Relaxed structures from a DFT study of Al vacancy in Al2Lu (Fd-3m)

They can include metastable forms and reference structures, such as a clean host or a free molecule. Learned potentials proposed many of the starting structures, and made any amorphous part.

A periodic cell (Al63Lu32), relaxed in r2SCAN:
95
Lattice="7.7037 7.7037 7.7037 -7.7037 7.7037 7.7037 7.7037 -7.7037 7.7037" pbc="T T T"
Lu -0.001 0 -0.001
Lu 1.926 1.927 1.926
Al 2.884 -2.883 2.884
Al 0.963 -0.958 2.884
Al -0.959 0.963 2.884
Al -2.884 2.885 2.884
Lu 3.858 0.015 3.858
Al 4.815 -2.888 4.814
Al 0.986 0.986 4.805
Al 2.936 2.936 4.834
Al -2.889 4.815 4.814
Lu 1.931 -1.924 5.772
Lu -1.924 1.932 5.772
Lu 5.791 1.888 5.79
Al 6.745 -2.894 6.744
Al 4.818 -0.966 6.745
Al 2.89 0.967 6.748
Al 0.967 2.891 6.748
Al -0.966 4.819 6.745
Al 6.693 4.795 6.692
Al -2.894 6.745 6.744
Lu 3.856 -3.853 7.697
Lu 0.006 0.007 7.694
Lu 7.71 -0.008 7.709
Lu 3.838 3.839 7.74
Lu -3.854 3.857 7.697
Lu -0.009 7.71 7.709
Al 8.643 4.824 8.643
Al 4.823 8.644 8.643
Al 6.745 -4.818 8.666
Al 8.689 -2.897 8.688
Al 2.889 -0.962 8.666
Al 4.814 0.962 8.667
Al -0.963 2.889 8.666
Al 6.739 2.881 8.662
Al 0.962 4.815 8.667
Al -4.819 6.745 8.666
Al 2.88 6.74 8.662
Al -2.898 8.69 8.689
Lu 5.779 -1.93 9.634
Lu 1.92 1.92 9.637
Lu 9.623 1.935 9.622
Lu -1.931 5.78 9.634
Lu 5.771 5.772 9.614
Lu 1.934 9.624 9.623
Al 2.892 -2.892 10.586
Al 10.64 -2.868 10.639
Al 8.671 -0.954 10.593
Al 6.741 0.963 10.591
Al -2.893 2.893 10.586
Al 4.811 2.884 10.595
Al 2.883 4.811 10.595
Al 0.963 6.741 10.591
Al -0.955 8.671 10.593
Al -2.869 10.64 10.639
Lu 11.542 0.038 11.541
Lu 0.038 11.543 11.541
Lu 7.718 -3.845 11.561
Lu 3.85 -0.005 11.559
Lu -0.005 3.85 11.559
Lu 7.698 3.857 11.553
Lu 3.856 7.699 11.553
Al 6.737 -0.957 12.521
Al 0.94 0.941 12.526
Al 8.665 0.965 12.517
Al 2.885 2.885 12.523
Al 10.587 2.892 12.514
Al 4.815 4.815 12.518
Al -0.957 6.738 12.521
Al 6.745 6.745 12.513
Al 0.964 8.666 12.518
Al 2.892 10.587 12.514
Lu 9.592 -1.912 13.493
Lu 5.773 1.932 13.482
Lu 13.475 1.912 13.474
Lu 1.931 5.774 13.482
Al 12.498 -1.01 14.396
Al 2.885 0.963 14.448
Al 10.584 0.959 14.442
Al 0.963 2.885 14.448
Al 8.666 2.889 14.444
Al 6.746 4.819 14.44
Al 4.818 6.747 14.44
Al 2.888 8.667 14.444
Al 0.959 10.585 14.442
Lu 3.858 3.859 15.421
Al 6.749 2.891 16.373
Al 8.668 4.815 16.368
Al 2.89 6.75 16.373
Al 4.815 8.668 16.368
Lu 5.791 5.791 17.294
Al 8.662 6.74 18.287
Al 6.739 8.663 18.287
Al 6.693 6.694 20.201
Lu 9.615 5.772 21.177
